Relaxed structures: Fm-3m Ag(111) on Pnma LaBO3(100)

6 cells of Ag(111) on 1 of LaBO3(100), with [1-21] along [010]; the film is strained by +2.2% and −4.9% in the plane and +1.3% along its normal. The learned potential PET-MAD placed the film on the substrate, for up to three pairs of terminations. DFT then relaxed up to 6 Å on each side of the interface, with the rest of the substrate held and the rest of the film rigid, and the same atoms of each slab alone.

The interface (Ag30B14La14O42), relaxed in r2SCAN+rVV10:
100
Lattice="5.1083 0 0 0 8.2355 0 0 0 44.8" pbc="T T F"
B 1.278 2.047 6.949
O 1.281 0.693 6.977
O 0.103 2.777 7.066
O 2.453 2.778 7.075
La 3.827 0.894 7.782
La 1.278 4.703 7.941
O 3.832 4.757 8.747
B 3.833 6.138 8.74
O 2.645 6.813 8.675
O 5.024 6.809 8.678
O 0.087 1.466 9.804
O 2.465 1.466 9.809
B 1.276 2.144 9.776
O 1.278 3.523 9.907
La 1.278 7.559 10.615
La 3.831 3.436 10.786
O 2.646 5.583 11.649
O 5.015 5.58 11.649
O 3.833 7.643 11.586
B 3.831 6.281 11.672
O 1.277 0.598 12.741
B 1.277 1.966 12.656
O 0.091 2.663 12.68
O 2.463 2.663 12.68
La 1.277 4.814 13.581
La 3.831 0.696 13.66
O 3.831 4.716 14.499
B 3.831 6.084 14.584
O 2.645 6.781 14.561
O 5.018 6.781 14.561
O 0.091 1.454 15.583
O 2.463 1.454 15.583
B 1.277 2.151 15.559
O 1.277 3.519 15.644
La 1.277 7.539 16.484
La 3.831 3.421 16.563
O 3.831 7.637 17.402
O 2.645 5.572 17.464
O 5.018 5.572 17.464
B 3.831 6.269 17.487
O 1.277 0.598 18.547
B 1.277 1.966 18.462
O 0.091 2.663 18.486
O 2.463 2.663 18.486
La 1.277 4.814 19.387
La 3.831 0.696 19.466
O 3.831 4.716 20.305
B 3.831 6.084 20.39
O 2.645 6.781 20.367
O 5.018 6.781 20.367
O 0.09 1.457 21.401
O 2.461 1.453 21.394
B 1.277 2.151 21.376
O 1.279 3.516 21.459
La 1.274 7.544 22.283
La 3.833 3.427 22.389
O 2.637 5.573 23.227
O 5.011 5.571 23.227
O 3.827 7.635 23.174
B 3.825 6.261 23.262
B 1.278 1.981 24.307
O 2.482 2.635 24.319
O 0.107 2.693 24.338
O 1.244 0.612 24.362
La 3.846 0.645 25.193
La 1.278 4.865 25.196
O 3.714 4.735 26.001
B 3.802 6.096 26.036
O 5.019 6.746 25.994
O 2.664 6.874 25.954
Ag 2.772 1.97 28.314
Ag 0.251 3.349 28.314
Ag 0.2 0.656 28.364
Ag 2.792 4.689 28.395
Ag 0.264 6.119 28.424
Ag 2.745 7.492 28.373
Ag 1.847 0.607 30.739
Ag 4.392 1.995 30.741
Ag 1.852 3.354 30.737
Ag 4.425 4.733 30.73
Ag 1.881 6.098 30.729
Ag 4.413 7.481 30.726
Ag 3.468 0.615 33.111
Ag 0.914 1.988 33.111
Ag 3.468 3.36 33.111
Ag 0.914 4.733 33.111
Ag 3.468 6.105 33.111
Ag 0.914 7.478 33.111
Ag 5.103 0.611 35.48
Ag 2.549 1.984 35.48
Ag 5.103 3.357 35.48
Ag 2.549 4.729 35.48
Ag 5.103 6.102 35.48
Ag 2.549 7.474 35.48
Ag 1.624 0.611 37.874
Ag 4.178 1.984 37.874
Ag 1.624 3.356 37.874
Ag 4.178 4.729 37.874
Ag 1.624 6.101 37.874
Ag 4.178 7.474 37.874

The strained slab of Fm-3m Ag(111) alone (Ag30), relaxed in r2SCAN+rVV10:
30
Lattice="5.1083 0 0 0 8.2355 0 0 0 23.04" pbc="T T F"
Ag 0.235 0.616 6.78
Ag 2.788 1.99 6.78
Ag 0.234 3.361 6.78
Ag 2.786 4.734 6.781
Ag 0.232 6.107 6.78
Ag 2.789 7.48 6.781
Ag 1.865 0.617 9.148
Ag 4.419 1.989 9.148
Ag 1.864 3.362 9.148
Ag 4.418 4.734 9.147
Ag 1.864 6.107 9.148
Ag 4.419 7.479 9.148
Ag 3.48 0.615 11.521
Ag 0.926 1.988 11.521
Ag 3.48 3.36 11.521
Ag 0.926 4.733 11.521
Ag 3.48 6.106 11.521
Ag 0.926 7.478 11.521
Ag 0.007 0.612 13.89
Ag 2.561 1.984 13.89
Ag 0.007 3.357 13.89
Ag 2.561 4.729 13.89
Ag 0.007 6.102 13.89
Ag 2.561 7.475 13.89
Ag 1.636 0.612 16.285
Ag 4.19 1.984 16.285
Ag 1.636 3.357 16.285
Ag 4.19 4.729 16.285
Ag 1.636 6.102 16.285
Ag 4.19 7.474 16.285
